Relaxed structures: F-43m InSb(110) on P-43m Cu3TaSe4(110)

3 cells of InSb(110) on 2 of Cu3TaSe4(110), with [1-1-2] along [1-10]; the film is strained by −0.6% and −0.6% in the plane and +0.6% along its normal. The learned potential PET-MAD placed the film on the substrate, for up to three pairs of terminations. DFT then relaxed up to 6 Å on each side of the interface, with the rest of the substrate held and the rest of the film rigid, and the same atoms of each slab alone.

The interface (30 Cu, 30 In, 30 Sb, 40 Se and 10 Ta atoms), relaxed in r2SCAN+rVV10:
140
Lattice="0 7.947 0 -11.2388 0 0 0 0 56" pbc="T T F"
Se -6.952 4.203 6.59
Se -1.333 4.203 6.59
Cu -8.183 6.09 7.086
Cu -2.563 6.09 7.086
Se -9.832 2.013 8.539
Se -4.212 2.013 8.539
Cu -11.23 3.996 8.607
Ta -8.425 3.965 8.555
Cu -5.61 3.996 8.607
Ta -2.805 3.965 8.555
Se -9.85 6.023 8.702
Se -4.231 6.023 8.702
Se -7.018 0.001 10.579
Se -1.399 0.001 10.579
Cu -8.491 1.962 10.559
Cu -2.872 1.962 10.559
Se -7.035 3.929 10.57
Se -1.415 3.929 10.57
Cu -8.383 5.931 10.628
Cu -2.764 5.931 10.628
Ta -8.429 0 12.574
Cu -5.619 0 12.574
Ta -2.81 0 12.574
Cu 0 0 12.574
Se -9.842 1.998 12.574
Se -4.222 1.998 12.574
Se -9.842 5.949 12.574
Se -4.222 5.949 12.574
Se -7.017 0 14.572
Se -1.397 0 14.572
Cu -8.429 1.987 14.561
Cu -2.81 1.987 14.561
Se -7.017 3.973 14.55
Se -1.397 3.973 14.55
Cu -8.429 5.96 14.561
Cu -2.81 5.96 14.561
Se -9.842 1.976 16.548
Se -4.222 1.976 16.548
Ta -8.429 3.973 16.548
Cu -5.619 3.973 16.548
Ta -2.81 3.973 16.548
Cu 0 3.973 16.548
Se -9.842 5.971 16.548
Se -4.222 5.971 16.548
Se -7.017 0 18.524
Se -1.397 0 18.524
Cu -8.429 1.987 18.535
Cu -2.81 1.987 18.535
Se -7.017 3.973 18.545
Se -1.397 3.973 18.545
Cu -8.429 5.96 18.535
Cu -2.81 5.96 18.535
Ta -8.429 0 20.521
Cu -5.619 0 20.521
Ta -2.81 0 20.521
Cu 0 0 20.521
Se -9.842 1.998 20.521
Se -4.222 1.998 20.521
Se -9.842 5.949 20.521
Se -4.222 5.949 20.521
Se -1.452 4.085 22.421
Cu -8.251 5.855 22.431
Se -1.411 0.017 22.523
Cu -8.484 1.933 22.497
Cu -2.783 2.037 22.545
Se -6.928 3.805 22.492
Cu -2.901 6.014 22.523
Se -6.998 7.931 22.504
Cu -11.124 4.232 24.277
Se -10.01 2.071 24.379
Se -4.451 5.934 24.401
Cu -5.536 3.728 24.516
Ta -8.38 3.832 24.465
Ta -2.711 4.161 24.522
Se -9.48 6.03 24.511
Se -3.851 2.033 24.708
Se -1.112 5.11 26.174
Cu -8.101 5.689 26.409
Se -7.065 3.558 26.515
Cu -3.42 5.865 26.55
Sb -0.058 1.472 27.916
Sb -7.426 7.223 28.211
Sb -3.848 4.073 28.278
In -8.564 1.849 28.422
In -1.053 3.962 28.7
In -4.729 6.785 28.764
In -0.75 0.578 30.511
Sb -7.589 3.252 30.649
Sb -11.232 5.786 30.594
In -8.412 5.957 30.563
Sb -3.618 0.578 30.652
In -4.816 3.17 30.758
Sb -11.216 1.856 32.948
In -8.399 1.867 32.947
Sb -3.723 4.505 32.948
In -0.906 4.516 32.947
Sb -7.469 7.154 32.948
In -4.652 7.165 32.947
Sb -3.723 0.531 35.269
In -0.906 0.543 35.268
Sb -7.469 3.18 35.269
In -4.652 3.192 35.268
Sb -11.216 5.829 35.269
In -8.399 5.841 35.268
Sb -11.216 1.856 37.59
In -8.399 1.867 37.589
Sb -3.723 4.505 37.59
In -0.906 4.516 37.589
Sb -7.469 7.154 37.59
In -4.652 7.165 37.589
Sb -3.723 0.531 39.911
In -0.906 0.543 39.91
Sb -7.469 3.18 39.911
In -4.652 3.192 39.91
Sb -11.216 5.829 39.911
In -8.399 5.841 39.91
Sb -11.216 1.856 42.232
In -8.399 1.867 42.232
Sb -3.723 4.505 42.232
In -0.906 4.516 42.232
Sb -7.469 7.154 42.232
In -4.652 7.165 42.232
Sb -3.723 0.531 44.553
In -0.906 0.543 44.553
Sb -7.469 3.18 44.553
In -4.652 3.192 44.553
Sb -11.216 5.829 44.553
In -8.399 5.841 44.553
Sb -11.195 1.897 46.839
Sb -3.702 4.546 46.839
Sb -7.448 7.195 46.839
In -8.371 1.916 46.935
In -0.879 4.565 46.935
In -4.625 7.214 46.935
In -1.177 0.15 48.635
In -4.923 2.799 48.635
In -8.669 5.448 48.635
Sb -3.843 0.354 49.453
Sb -7.59 3.003 49.453
Sb -0.097 5.652 49.453

The strained slab of F-43m InSb(110) alone (30 In and 30 Sb atoms), relaxed in r2SCAN+rVV10:
60
Lattice="0 7.947 0 -11.2388 0 0 0 0 34.56" pbc="T T F"
Sb -0.103 1.671 6.565
Sb -3.85 4.32 6.566
Sb -7.596 6.969 6.565
In -8.672 1.475 7.394
In -1.179 4.124 7.394
In -4.926 6.773 7.394
In -0.869 0.594 9.082
In -4.615 3.243 9.082
In -8.361 5.892 9.082
Sb -3.695 0.57 9.199
Sb -7.441 3.219 9.199
Sb -11.187 5.868 9.199
Sb -11.223 1.851 11.477
In -8.406 1.863 11.476
Sb -3.731 4.5 11.477
In -0.914 4.511 11.476
Sb -7.477 7.149 11.477
In -4.66 7.16 11.476
Sb -3.731 0.526 13.798
In -0.914 0.538 13.797
Sb -7.477 3.175 13.798
In -4.66 3.187 13.797
Sb -11.223 5.824 13.798
In -8.406 5.836 13.797
Sb -11.223 1.851 16.119
In -8.406 1.863 16.118
Sb -3.731 4.5 16.119
In -0.914 4.511 16.118
Sb -7.477 7.149 16.119
In -4.66 7.16 16.118
Sb -3.731 0.526 18.44
In -0.914 0.538 18.439
Sb -7.477 3.175 18.44
In -4.66 3.187 18.439
Sb -11.223 5.824 18.44
In -8.406 5.836 18.439
Sb -11.223 1.851 20.761
In -8.406 1.863 20.761
Sb -3.731 4.5 20.761
In -0.914 4.511 20.761
Sb -7.477 7.149 20.761
In -4.66 7.16 20.761
Sb -3.731 0.526 23.082
In -0.914 0.538 23.082
Sb -7.477 3.175 23.082
In -4.66 3.187 23.082
Sb -11.223 5.824 23.082
In -8.406 5.836 23.082
Sb -11.203 1.892 25.368
Sb -3.71 4.541 25.368
Sb -7.456 7.19 25.368
In -8.379 1.911 25.464
In -0.887 4.56 25.464
In -4.633 7.209 25.464
In -1.185 0.145 27.163
In -4.931 2.794 27.163
In -8.677 5.443 27.163
Sb -3.851 0.35 27.982
Sb -7.598 2.999 27.982
Sb -0.105 5.648 27.982
